Relaxed structures from a DFT study of an adlayer of CH3 on W(110)

They can include metastable forms and reference structures, such as a clean host or a free molecule. Learned potentials proposed many of the starting structures, and made any amorphous part.

A slab (C8H24W64), relaxed in rev-vdW-DF2 with the first 32 atoms held:
96
Lattice="10.9878 0 0 -3.6626 10.3594 0 0 0 22.5" pbc="T T F"
W 0 0 6
W 2.747 0 6
W 5.494 0 6
W 8.241 0 6
W -0.916 2.59 6
W 1.831 2.59 6
W 4.578 2.59 6
W 7.325 2.59 6
W -1.831 5.18 6
W 0.916 5.18 6
W 3.663 5.18 6
W 6.41 5.18 6
W -2.747 7.769 6
W 0 7.769 6
W 2.747 7.769 6
W 5.494 7.769 6
W 0.916 1.295 8.243
W 3.663 1.295 8.243
W 6.41 1.295 8.243
W 9.156 1.295 8.243
W 0 3.885 8.243
W 2.747 3.885 8.243
W 5.494 3.885 8.243
W 8.241 3.885 8.243
W -0.916 6.475 8.243
W 1.831 6.475 8.243
W 4.578 6.475 8.243
W 7.325 6.475 8.243
W -1.831 9.064 8.243
W 0.916 9.064 8.243
W 3.663 9.064 8.243
W 6.41 9.064 8.243
W 2.751 0 10.472
W 8.225 0.012 10.504
W 10.967 0.004 10.489
W 1.828 2.587 10.484
W 4.577 2.587 10.503
W 7.332 2.585 10.502
W 10.065 2.597 10.486
W 0.934 5.176 10.485
W 3.66 5.173 10.497
W 6.4 5.193 10.478
W 9.142 5.203 10.488
W -2.748 7.774 10.492
W 0.001 7.767 10.482
W 2.75 7.763 10.484
W 5.504 7.758 10.486
W 1.84 10.355 10.483
W 3.617 1.285 12.636
W -0.076 3.871 12.647
W 8.222 3.926 12.62
W -0.912 6.485 12.647
W 3.651 9.048 12.63
W 0.962 1.311 12.652
W 5.475 3.832 12.657
W 1.798 6.439 12.673
W 4.616 6.514 12.655
W -1.841 9.049 12.666
W 0.924 9.099 12.659
W 6.398 9.162 12.66
W 6.373 1.327 12.794
W 9.169 1.296 12.794
W 2.7 3.917 12.775
W 7.284 6.496 12.778
C 9.399 3.258 14.43
C 2.464 9.695 14.432
C 2.446 1.893 14.476
C -1.907 7.403 14.452
C 9.674 0.059 14.693
C 5.885 2.574 14.692
H 5.508 3.653 14.731
C 2.206 5.158 14.676
H 1.942 6.272 14.745
H 4.796 6.47 14.732
C 5.936 6.526 14.684
H -1.814 8.505 14.745
H 1.462 9.244 14.743
H 6.379 9.341 14.741
H 1.434 1.47 14.769
H -0.604 3.707 14.769
H 8.62 3.941 14.867
H 3.224 9.024 14.914
H 6.177 0.3 14.971
H 3.17 1.205 14.975
H 9.315 2.302 14.979
H 2.507 2.865 14.997
H -1.032 6.917 14.955
H 8.177 7.051 14.981
H 8.748 0.037 15.293
H 10.463 0.567 15.274
H 5.11 2.07 15.292
H 6.813 2.614 15.287
H 1.386 4.697 15.252
H 3.135 5.103 15.269
H 6.25 5.643 15.265
H 6.125 7.428 15.289

A slab (C8H24W64), relaxed in rev-vdW-DF2 with the first 32 atoms held:
96
Lattice="10.9878 0 0 -3.6626 10.3594 0 0 0 22.5" pbc="T T F"
W 0 0 6
W 2.747 0 6
W 5.494 0 6
W 8.241 0 6
W -0.916 2.59 6
W 1.831 2.59 6
W 4.578 2.59 6
W 7.325 2.59 6
W -1.831 5.18 6
W 0.916 5.18 6
W 3.663 5.18 6
W 6.41 5.18 6
W -2.747 7.769 6
W 0 7.769 6
W 2.747 7.769 6
W 5.494 7.769 6
W 0.916 1.295 8.243
W 3.663 1.295 8.243
W 6.41 1.295 8.243
W 9.156 1.295 8.243
W 0 3.885 8.243
W 2.747 3.885 8.243
W 5.494 3.885 8.243
W 8.241 3.885 8.243
W -0.916 6.475 8.243
W 1.831 6.475 8.243
W 4.578 6.475 8.243
W 7.325 6.475 8.243
W -1.831 9.064 8.243
W 0.916 9.064 8.243
W 3.663 9.064 8.243
W 6.41 9.064 8.243
W 2.752 0.011 10.486
W 5.491 0.013 10.495
W 8.23 0.001 10.498
W 10.959 0.005 10.497
W 1.833 2.585 10.482
W 4.597 2.583 10.482
W 7.346 2.587 10.516
W 10.059 2.594 10.489
W 0.907 5.184 10.472
W 3.661 5.18 10.477
W 6.415 5.186 10.496
W 9.14 5.2 10.489
W 5.504 7.748 10.491
W -0.007 7.771 10.472
W 2.745 7.769 10.474
W 8.232 7.774 10.496
W 5.437 3.826 12.637
W 2.751 3.918 12.623
W 0.023 3.952 12.636
W -0.948 6.501 12.649
W -1.861 9.034 12.65
W 3.647 9.035 12.624
W 0.943 1.328 12.65
W 3.555 1.306 12.748
W 6.347 1.267 12.727
W 8.259 3.884 12.681
W 1.804 6.477 12.655
W 4.581 6.501 12.684
W 0.893 9.069 12.653
W 6.375 9.167 12.679
W 9.15 1.328 12.835
W 7.261 6.471 12.787
C 1.583 4.776 14.382
C -1.953 7.403 14.446
C 2.438 9.697 14.409
C 5.508 2.427 14.575
C 9.658 0.018 14.711
H 1.156 1.334 14.739
C 2.292 1.367 14.669
C 8.803 2.737 14.688
H 5.324 3.549 14.694
H 1.606 5.868 14.713
H 4.771 6.359 14.747
C 5.908 6.492 14.689
H 1.44 9.217 14.708
H 8.323 3.775 14.769
H 0.587 4.398 14.763
H -1.862 8.494 14.757
H 3.203 8.982 14.826
H 6.436 9.327 14.765
H -1.074 6.899 14.932
H 6.158 0.243 15.031
H 2.351 4.299 15.03
H 8.138 7.036 14.977
H 4.611 1.998 15.052
H 2.604 0.475 15.238
H 9.776 2.855 15.188
H 10.39 0.578 15.312
H 8.159 2.138 15.348
H 2.52 2.264 15.266
H 6.348 2.254 15.266
H 6.267 5.613 15.25
H 6.06 7.394 15.302
H 5.059 10.309 15.288

A slab (C10H30W64), relaxed in rev-vdW-DF2 with the first 32 atoms held:
104
Lattice="10.9878 0 0 -3.6626 10.3594 0 0 0 22.5" pbc="T T F"
W 0 0 6
W 2.747 0 6
W 5.494 0 6
W 8.241 0 6
W -0.916 2.59 6
W 1.831 2.59 6
W 4.578 2.59 6
W 7.325 2.59 6
W -1.831 5.18 6
W 0.916 5.18 6
W 3.663 5.18 6
W 6.41 5.18 6
W -2.747 7.769 6
W 0 7.769 6
W 2.747 7.769 6
W 5.494 7.769 6
W 0.916 1.295 8.243
W 3.663 1.295 8.243
W 6.41 1.295 8.243
W 9.156 1.295 8.243
W 0 3.885 8.243
W 2.747 3.885 8.243
W 5.494 3.885 8.243
W 8.241 3.885 8.243
W -0.916 6.475 8.243
W 1.831 6.475 8.243
W 4.578 6.475 8.243
W 7.325 6.475 8.243
W -1.831 9.064 8.243
W 0.916 9.064 8.243
W 3.663 9.064 8.243
W 6.41 9.064 8.243
W -0.913 2.593 10.475
W 1.864 2.573 10.483
W 4.593 2.589 10.478
W 7.34 2.578 10.492
W 0.903 5.19 10.476
W 3.674 5.186 10.474
W 6.408 5.168 10.49
W 9.142 5.181 10.481
W -2.739 7.764 10.493
W -0.025 7.778 10.502
W 2.746 7.777 10.482
W 5.474 7.788 10.48
W -3.651 10.347 10.491
W -0.915 10.349 10.461
W 1.83 10.349 10.492
W 4.586 10.351 10.483
W 0.982 1.309 12.638
W 6.476 1.356 12.617
W 2.73 3.833 12.627
W -0.021 3.869 12.599
W 1.801 6.403 12.625
W 7.293 6.486 12.589
W 0.932 9.125 12.637
W 5.473 3.921 12.728
W 8.284 3.908 12.725
W 4.522 6.399 12.668
W 6.379 9.01 12.67
W 3.733 1.28 12.806
W 9.241 1.319 12.783
W -0.871 6.46 12.781
W 3.668 9.035 12.791
W -1.841 9.088 12.822
C 1.195 3.026 14.315
C 6.657 2.834 14.42
C 8.406 5.726 14.396
H 6.675 1.712 14.63
C 0.502 6.361 14.648
C 5.1 8.764 14.648
C 2.271 9.11 14.633
H 1.171 1.974 14.72
H 2.137 3.463 14.748
C 4.828 5.179 14.663
H 1.647 6.322 14.686
H 7.519 6.347 14.731
H 6.235 8.875 14.728
H 1.133 9.157 14.703
H 7.665 3.114 14.808
H 4.174 6.094 14.764
H -1.712 6.298 14.807
H 0.367 3.537 14.864
C 3.775 1.428 15.019
C 9.429 1.406 15.009
H 8.392 4.817 15.029
C -1.972 9.058 15.036
H 5.944 3.193 15.174
H 4.177 4.443 15.16
H 0.265 7.255 15.244
H 4.936 7.811 15.168
H 2.527 8.217 15.224
H 2.551 9.998 15.222
H 5.71 5.346 15.302
H 0.251 5.475 15.251
H 4.739 9.569 15.298
H 10.196 0.714 15.396
H 4.64 0.883 15.426
H 9.706 2.408 15.376
H 3.866 2.456 15.408
H -2.486 9.958 15.417
H 2.891 0.976 15.492
H 8.491 1.134 15.52
H -2.508 8.193 15.459
H -0.967 9.075 15.494

A slab (C10H30W64), relaxed in rev-vdW-DF2 with the first 32 atoms held:
104
Lattice="10.9878 0 0 -3.6626 10.3594 0 0 0 22.5" pbc="T T F"
W 0 0 6
W 2.747 0 6
W 5.494 0 6
W 8.241 0 6
W -0.916 2.59 6
W 1.831 2.59 6
W 4.578 2.59 6
W 7.325 2.59 6
W -1.831 5.18 6
W 0.916 5.18 6
W 3.663 5.18 6
W 6.41 5.18 6
W -2.747 7.769 6
W 0 7.769 6
W 2.747 7.769 6
W 5.494 7.769 6
W 0.916 1.295 8.243
W 3.663 1.295 8.243
W 6.41 1.295 8.243
W 9.156 1.295 8.243
W 0 3.885 8.243
W 2.747 3.885 8.243
W 5.494 3.885 8.243
W 8.241 3.885 8.243
W -0.916 6.475 8.243
W 1.831 6.475 8.243
W 4.578 6.475 8.243
W 7.325 6.475 8.243
W -1.831 9.064 8.243
W 0.916 9.064 8.243
W 3.663 9.064 8.243
W 6.41 9.064 8.243
W -0.006 0.015 10.486
W 8.243 0.006 10.481
W 1.84 2.597 10.477
W 4.57 2.575 10.475
W 7.332 2.58 10.503
W 10.064 2.594 10.5
W 0.918 5.186 10.481
W 3.656 5.195 10.486
W 6.416 5.17 10.487
W 9.143 5.177 10.49
W 0.007 7.759 10.502
W 2.739 7.774 10.501
W 5.503 7.777 10.477
W 8.232 7.755 10.476
W -0.909 10.35 10.487
W 1.817 10.357 10.49
W 6.43 1.364 12.638
W -0.02 3.861 12.63
W 5.544 3.933 12.633
W -0.895 6.544 12.639
W 3.642 9.041 12.631
W -1.783 9.113 12.634
W 0.826 1.27 12.656
W 3.661 1.367 12.737
W 2.705 3.826 12.651
W 4.489 6.449 12.657
W 7.324 6.546 12.736
W 6.367 9.005 12.651
W 9.132 1.243 12.801
W 8.279 3.965 12.76
W 1.808 6.423 12.801
W 0.952 9.145 12.76
C 7.769 1.324 14.643
C -1.327 4.047 14.608
C 6.835 4.414 14.566
C 0.443 6.504 14.642
C 2.332 9.227 14.609
C -0.495 9.597 14.566
H 0.76 0.924 14.698
C 10.614 1.03 14.671
H 6.635 1.478 14.699
C 3.171 2.543 14.653
H 2.759 3.598 14.724
H -0.193 3.929 14.693
H 5.709 4.212 14.663
H 4.422 6.103 14.703
C 3.289 6.216 14.674
H -0.691 6.656 14.698
C 6.827 7.72 14.653
H 6.401 8.771 14.722
H 3.465 9.11 14.693
H -1.619 9.394 14.665
H 3.265 0.236 15.018
H 6.931 5.412 15.021
H -1.544 4.987 15.126
H 2.116 10.168 15.127
H 10.32 0.117 15.205
H 7.949 0.403 15.209
H 4.115 2.583 15.224
H 2.986 5.307 15.209
H 0.625 5.582 15.209
H 7.768 7.771 15.226
H -0.575 1.87 15.345
H 2.414 2.013 15.252
H 8.101 2.151 15.277
H 9.326 3.237 15.263
H 7.256 3.712 15.298
H 3.092 7.059 15.346
H 6.073 7.183 15.252
H 0.773 7.332 15.277
H 1.998 8.418 15.265
H -0.072 8.896 15.297

A slab (C10H30W64), relaxed in rev-vdW-DF2 with the first 32 atoms held:
104
Lattice="10.9878 0 0 -3.6626 10.3594 0 0 0 22.5" pbc="T T F"
W 0 0 6
W 2.747 0 6
W 5.494 0 6
W 8.241 0 6
W -0.916 2.59 6
W 1.831 2.59 6
W 4.578 2.59 6
W 7.325 2.59 6
W -1.831 5.18 6
W 0.916 5.18 6
W 3.663 5.18 6
W 6.41 5.18 6
W -2.747 7.769 6
W 0 7.769 6
W 2.747 7.769 6
W 5.494 7.769 6
W 0.916 1.295 8.243
W 3.663 1.295 8.243
W 6.41 1.295 8.243
W 9.156 1.295 8.243
W 0 3.885 8.243
W 2.747 3.885 8.243
W 5.494 3.885 8.243
W 8.241 3.885 8.243
W -0.916 6.475 8.243
W 1.831 6.475 8.243
W 4.578 6.475 8.243
W 7.325 6.475 8.243
W -1.831 9.064 8.243
W 0.916 9.064 8.243
W 3.663 9.064 8.243
W 6.41 9.064 8.243
W 2.737 0.001 10.494
W -0.903 2.584 10.485
W 1.868 2.567 10.492
W 4.589 2.59 10.481
W 7.324 2.585 10.476
W 0.902 5.19 10.477
W 3.683 5.189 10.465
W 6.413 5.165 10.494
W 9.147 5.176 10.482
W -2.734 7.759 10.491
W -0.022 7.779 10.499
W 2.748 7.78 10.478
W 5.48 7.786 10.479
W -3.632 10.347 10.509
W 1.827 10.354 10.493
W 4.582 10.351 10.473
W 9.189 1.317 12.618
W 6.475 1.36 12.617
W 2.754 3.837 12.6
W -0.014 3.872 12.596
W 1.813 6.416 12.609
W 7.3 6.486 12.597
W 6.396 8.97 12.648
W 0.936 9.133 12.641
W 5.493 3.915 12.744
W 8.287 3.919 12.735
W 4.53 6.397 12.658
W 0.878 1.283 12.812
W 3.704 1.272 12.821
W -0.859 6.466 12.792
W 3.671 9.042 12.795
W -1.829 9.051 12.829
C 1.373 3.207 14.321
C 8.425 5.717 14.395
C 6.704 2.817 14.451
H 9.233 1.039 14.637
C 10.37 1.164 14.64
C 0.528 6.385 14.644
C 5.064 8.83 14.648
C 2.279 9.118 14.637
H 6.708 1.694 14.652
H 2.26 3.815 14.676
C 4.878 5.191 14.668
H 1.673 6.331 14.669
H 7.548 6.347 14.74
H 6.206 8.797 14.705
H 1.141 9.182 14.701
H 7.739 3.079 14.796
H 0.485 3.701 14.795
H 4.224 6.109 14.764
H -1.684 6.288 14.792
H 1.486 2.242 14.858
C 3.795 1.4 15.034
H 8.417 4.813 15.035
C -1.879 8.979 15.052
H 10.673 0.283 15.219
H 6.026 3.194 15.23
H 4.242 4.453 15.183
H 0.314 7.286 15.236
H 4.812 7.921 15.212
H 2.52 8.222 15.227
H 2.564 10.001 15.231
H -0.497 2.056 15.271
H 5.764 5.373 15.294
H 0.273 5.512 15.264
H 4.796 9.691 15.28
H 4.712 0.93 15.421
H 3.817 2.437 15.407
H 2.966 0.882 15.539
H -2.517 8.181 15.469
H -0.872 8.846 15.482
H -2.241 9.927 15.477

A slab (C10H30W64), relaxed in rev-vdW-DF2 with the first 32 atoms held:
104
Lattice="10.9878 0 0 -3.6626 10.3594 0 0 0 22.5" pbc="T T F"
W 0 0 6
W 2.747 0 6
W 5.494 0 6
W 8.241 0 6
W -0.916 2.59 6
W 1.831 2.59 6
W 4.578 2.59 6
W 7.325 2.59 6
W -1.831 5.18 6
W 0.916 5.18 6
W 3.663 5.18 6
W 6.41 5.18 6
W -2.747 7.769 6
W 0 7.769 6
W 2.747 7.769 6
W 5.494 7.769 6
W 0.916 1.295 8.243
W 3.663 1.295 8.243
W 6.41 1.295 8.243
W 9.156 1.295 8.243
W 0 3.885 8.243
W 2.747 3.885 8.243
W 5.494 3.885 8.243
W 8.241 3.885 8.243
W -0.916 6.475 8.243
W 1.831 6.475 8.243
W 4.578 6.475 8.243
W 7.325 6.475 8.243
W -1.831 9.064 8.243
W 0.916 9.064 8.243
W 3.663 9.064 8.243
W 6.41 9.064 8.243
W -0.003 0.014 10.488
W 8.247 0.007 10.486
W 1.847 2.599 10.47
W 4.57 2.577 10.47
W 7.336 2.583 10.502
W 10.071 2.585 10.506
W 0.916 5.185 10.478
W 3.657 5.197 10.484
W 6.417 5.172 10.489
W 9.139 5.179 10.497
W 0.006 7.758 10.5
W 2.74 7.773 10.497
W 5.504 7.774 10.479
W 8.229 7.754 10.473
W -0.911 10.352 10.484
W 1.816 10.356 10.489
W 6.425 1.373 12.634
W 2.705 3.827 12.644
W -0.013 3.856 12.627
W 5.539 3.934 12.625
W -0.897 6.545 12.641
W 3.638 9.037 12.634
W 6.359 9.014 12.646
W -1.79 9.109 12.621
W 0.821 1.276 12.697
W 3.651 1.354 12.737
W 4.478 6.453 12.657
W 0.958 9.143 12.746
W 9.107 1.241 12.791
W 8.293 3.972 12.755
W 1.801 6.421 12.804
W 7.311 6.537 12.772
C 6.853 4.545 14.51
C -0.486 9.639 14.529
C 7.685 1.388 14.642
C 3.145 2.551 14.644
C -1.286 3.97 14.61
H 5.756 4.228 14.649
C 0.426 6.506 14.648
C 2.345 9.221 14.605
H -1.594 9.364 14.644
C -0.045 1.114 14.747
H 6.551 1.534 14.685
H 2.717 3.6 14.713
H -0.148 3.947 14.675
H 4.423 6.123 14.702
C 3.287 6.211 14.677
H -0.714 6.621 14.702
C 6.831 7.813 14.664
H 6.484 8.901 14.71
H 3.479 9.114 14.698
H 6.861 5.57 14.928
H 3.222 0.284 14.978
H 9.872 0.91 14.982
H 2.115 10.158 15.121
H 0.457 0.224 15.161
H 7.856 0.484 15.242
H 2.383 2.01 15.227
H 8.001 2.242 15.248
H 4.082 2.598 15.223
H 9.453 3.113 15.244
H -1.549 4.883 15.157
H 3.005 5.294 15.21
H 0.628 5.593 15.222
H 7.774 7.825 15.235
H 7.361 3.937 15.27
H 0.733 7.346 15.279
H 6.049 7.336 15.278
H 2.009 8.406 15.253
H -0.02 8.97 15.265
H 0.221 1.986 15.364
H 3.08 7.047 15.354

A slab (C12H36W64), relaxed in rev-vdW-DF2 with the first 32 atoms held:
112
Lattice="10.9878 0 0 -3.6626 10.3594 0 0 0 22.5" pbc="T T F"
W 0 0 6
W 2.747 0 6
W 5.494 0 6
W 8.241 0 6
W -0.916 2.59 6
W 1.831 2.59 6
W 4.578 2.59 6
W 7.325 2.59 6
W -1.831 5.18 6
W 0.916 5.18 6
W 3.663 5.18 6
W 6.41 5.18 6
W -2.747 7.769 6
W 0 7.769 6
W 2.747 7.769 6
W 5.494 7.769 6
W 0.916 1.295 8.243
W 3.663 1.295 8.243
W 6.41 1.295 8.243
W 9.156 1.295 8.243
W 0 3.885 8.243
W 2.747 3.885 8.243
W 5.494 3.885 8.243
W 8.241 3.885 8.243
W -0.916 6.475 8.243
W 1.831 6.475 8.243
W 4.578 6.475 8.243
W 7.325 6.475 8.243
W -1.831 9.064 8.243
W 0.916 9.064 8.243
W 3.663 9.064 8.243
W 6.41 9.064 8.243
W 5.52 0.004 10.48
W 8.226 0.007 10.485
W 10.968 0.004 10.481
W -0.914 2.586 10.465
W 1.815 2.591 10.486
W 4.594 2.581 10.504
W 7.344 2.584 10.479
W -1.806 5.184 10.479
W 0.901 5.187 10.485
W 3.643 5.184 10.481
W 6.412 5.178 10.483
W -2.731 7.761 10.504
W 0.019 7.764 10.479
W 2.749 7.766 10.465
W 5.478 7.77 10.486
W -0.913 10.358 10.483
W 0.95 1.352 12.63
W 8.261 3.803 12.575
W 2.751 3.934 12.618
W 4.612 6.531 12.63
W 0.936 8.983 12.575
W 6.414 9.113 12.618
W 6.362 1.268 12.743
W 5.436 3.845 12.686
W -0.963 6.447 12.743
W -1.889 9.024 12.686
W 3.635 1.237 12.756
W 9.217 1.275 12.804
W 0.028 3.884 12.823
W 7.298 6.417 12.756
W 1.892 6.455 12.804
W 3.691 9.064 12.823
C 6.914 3.036 14.333
C -0.411 8.215 14.332
H 6.029 0.495 14.633
C 4.933 0.776 14.598
C 2.246 1.303 14.609
H 7.962 3.404 14.564
H 2.88 3.987 14.648
C 4.013 3.97 14.569
H -1.296 5.675 14.633
C 8.595 5.956 14.598
C 5.909 6.484 14.61
H 0.636 8.584 14.564
H 6.542 9.166 14.649
C 7.675 9.15 14.569
H 1.129 1.469 14.678
H 4.791 6.651 14.679
H 6.941 2.107 14.925
H 6.233 3.703 14.895
H -0.384 7.286 14.925
H -1.093 8.882 14.894
C 9.451 1.185 15.018
C -0.007 3.923 15.048
C 2.127 6.364 15.018
C 3.656 9.102 15.048
H 4.253 4.87 15.139
H 8.211 5.061 15.102
H -3.073 10.05 15.139
H 0.886 10.241 15.102
H 2.421 0.398 15.207
H 2.599 2.151 15.207
H 4.277 3.109 15.189
H 6.083 5.579 15.207
H 6.263 7.332 15.207
H 7.94 8.29 15.19
H 4.829 1.587 15.335
H 8.491 6.767 15.334
H 10.435 1.464 15.414
H -0.95 3.532 15.449
H 3.111 6.642 15.413
H 2.713 8.711 15.449
H 9.208 0.215 15.458
H 8.765 1.903 15.496
H 0.786 3.295 15.484
H 0.141 4.913 15.495
H 1.883 5.394 15.457
H 1.441 7.083 15.495
H 4.45 8.474 15.484
H 3.805 10.092 15.495

A slab (C12H36W64), relaxed in rev-vdW-DF2 with the first 32 atoms held:
112
Lattice="10.9878 0 0 -3.6626 10.3594 0 0 0 22.5" pbc="T T F"
W 0 0 6
W 2.747 0 6
W 5.494 0 6
W 8.241 0 6
W -0.916 2.59 6
W 1.831 2.59 6
W 4.578 2.59 6
W 7.325 2.59 6
W -1.831 5.18 6
W 0.916 5.18 6
W 3.663 5.18 6
W 6.41 5.18 6
W -2.747 7.769 6
W 0 7.769 6
W 2.747 7.769 6
W 5.494 7.769 6
W 0.916 1.295 8.243
W 3.663 1.295 8.243
W 6.41 1.295 8.243
W 9.156 1.295 8.243
W 0 3.885 8.243
W 2.747 3.885 8.243
W 5.494 3.885 8.243
W 8.241 3.885 8.243
W -0.916 6.475 8.243
W 1.831 6.475 8.243
W 4.578 6.475 8.243
W 7.325 6.475 8.243
W -1.831 9.064 8.243
W 0.916 9.064 8.243
W 3.663 9.064 8.243
W 6.41 9.064 8.243
W 0.006 0.01 10.473
W 2.732 0.022 10.487
W 5.5 0.011 10.472
W 8.226 0.022 10.487
W -0.907 2.573 10.491
W 1.831 2.593 10.475
W 4.587 2.573 10.491
W 7.325 2.593 10.475
W -1.826 5.19 10.473
W 0.901 5.202 10.487
W 3.668 5.19 10.472
W 6.395 5.202 10.487
W -2.738 7.753 10.491
W -0.001 7.772 10.475
W 2.756 7.753 10.491
W 5.493 7.772 10.475
W 2.709 3.832 12.575
W 8.203 3.832 12.576
W 0.878 9.012 12.575
W 6.372 9.012 12.576
W 3.658 1.292 12.713
W 9.151 1.292 12.713
W 1.826 6.472 12.713
W 7.32 6.472 12.713
W 0.851 1.321 12.767
W 6.345 1.321 12.767
W -0.026 3.937 12.755
W 5.469 3.937 12.755
W -0.98 6.5 12.767
W 4.514 6.5 12.767
W -1.856 9.117 12.755
W 3.637 9.117 12.755
C 2.484 2.288 14.356
C 7.978 2.288 14.357
C 0.653 7.468 14.356
C 6.146 7.468 14.356
H 2.436 3.415 14.545
H 7.931 3.414 14.547
H 0.606 8.595 14.546
H 6.098 8.595 14.546
H 4.019 0.442 14.574
H 9.511 0.441 14.573
C 5.046 0.918 14.607
C 10.54 0.915 14.606
H 1.433 2.001 14.647
H 6.928 2 14.648
H 2.186 5.62 14.572
H 7.681 5.622 14.574
C 3.215 6.095 14.606
C 8.709 6.097 14.607
H -0.397 7.181 14.647
H 5.096 7.179 14.646
C 0.01 4.056 15.011
C 5.505 4.058 15.011
C -1.82 9.238 15.011
C 3.67 9.234 15.011
H 0.093 0.084 15.058
H 5.589 0.088 15.059
H -1.737 5.266 15.059
H 3.755 5.262 15.057
H 3.048 1.957 15.239
H 8.543 1.956 15.239
H 1.218 7.137 15.239
H 6.712 7.137 15.239
H -0.506 1.73 15.34
H 4.987 1.734 15.34
H -2.338 6.912 15.34
H 3.156 6.909 15.34
H -0.947 3.711 15.442
H 4.548 3.713 15.443
H 0.168 5.078 15.39
H 5.664 5.079 15.389
H -2.776 8.893 15.443
H 2.712 8.892 15.439
H -1.661 10.259 15.389
H 3.832 10.254 15.391
H 0.771 3.45 15.521
H 6.266 3.451 15.52
H -1.058 8.632 15.52
H 4.428 8.624 15.521

A slab (C12H36W64), relaxed in rev-vdW-DF2 with the first 32 atoms held:
112
Lattice="10.9878 0 0 -3.6626 10.3594 0 0 0 22.5" pbc="T T F"
W 0 0 6
W 2.747 0 6
W 5.494 0 6
W 8.241 0 6
W -0.916 2.59 6
W 1.831 2.59 6
W 4.578 2.59 6
W 7.325 2.59 6
W -1.831 5.18 6
W 0.916 5.18 6
W 3.663 5.18 6
W 6.41 5.18 6
W -2.747 7.769 6
W 0 7.769 6
W 2.747 7.769 6
W 5.494 7.769 6
W 0.916 1.295 8.243
W 3.663 1.295 8.243
W 6.41 1.295 8.243
W 9.156 1.295 8.243
W 0 3.885 8.243
W 2.747 3.885 8.243
W 5.494 3.885 8.243
W 8.241 3.885 8.243
W -0.916 6.475 8.243
W 1.831 6.475 8.243
W 4.578 6.475 8.243
W 7.325 6.475 8.243
W -1.831 9.064 8.243
W 0.916 9.064 8.243
W 3.663 9.064 8.243
W 6.41 9.064 8.243
W 2.749 -0.001 10.483
W 5.52 0.004 10.479
W 8.227 0.008 10.485
W 10.968 0.005 10.482
W -0.914 2.586 10.465
W 1.815 2.591 10.486
W 4.595 2.582 10.504
W 7.344 2.584 10.479
W -1.805 5.184 10.48
W 0.902 5.188 10.485
W 3.643 5.184 10.482
W 6.412 5.179 10.483
W -2.731 7.762 10.504
W 0.019 7.764 10.479
W 2.749 7.766 10.465
W 5.478 7.771 10.486
W 0.95 1.352 12.631
W 8.261 3.804 12.575
W 2.752 3.934 12.619
W 4.613 6.532 12.631
W 0.937 8.983 12.574
W 6.415 9.114 12.62
W 6.362 1.267 12.743
W 5.437 3.845 12.685
W -0.962 6.447 12.743
W -1.888 9.026 12.685
W 3.636 1.237 12.757
W 9.218 1.276 12.804
W 0.028 3.886 12.823
W 7.299 6.418 12.757
W 1.893 6.456 12.804
W 3.691 9.065 12.823
C 6.915 3.036 14.333
C -0.409 8.217 14.333
H 6.028 0.493 14.633
C 4.934 0.78 14.598
C 2.247 1.305 14.609
H 7.96 3.407 14.569
H 2.88 3.994 14.648
C 4.013 3.971 14.569
H -1.291 5.676 14.63
C 8.601 5.959 14.597
C 5.912 6.482 14.61
H 0.635 8.591 14.568
C 7.675 9.15 14.57
H 6.543 9.166 14.649
H 1.13 1.476 14.678
H 4.797 6.656 14.68
H 6.944 2.1 14.916
H 6.231 3.695 14.9
H -0.381 7.287 14.924
H -1.095 8.881 14.893
C 9.457 1.186 15.017
C -0.006 3.924 15.049
C 2.132 6.368 15.018
C 3.656 9.105 15.048
H 4.256 4.87 15.139
H 8.218 5.064 15.102
H -3.072 10.049 15.141
H 0.883 10.247 15.104
H 2.417 0.399 15.207
H 2.604 2.151 15.207
H 4.272 3.11 15.19
H 6.083 5.576 15.206
H 6.272 7.327 15.208
H 7.938 8.289 15.19
H 4.831 1.592 15.332
H 8.496 6.769 15.332
H 10.438 1.467 15.415
H -0.952 3.538 15.448
H 3.115 6.647 15.415
H 2.711 8.718 15.449
H 9.215 0.215 15.456
H 8.768 1.903 15.493
H 0.784 3.29 15.483
H 0.148 4.912 15.498
H 1.888 5.398 15.458
H 1.445 7.087 15.492
H 4.447 8.471 15.482
H 3.811 10.094 15.496
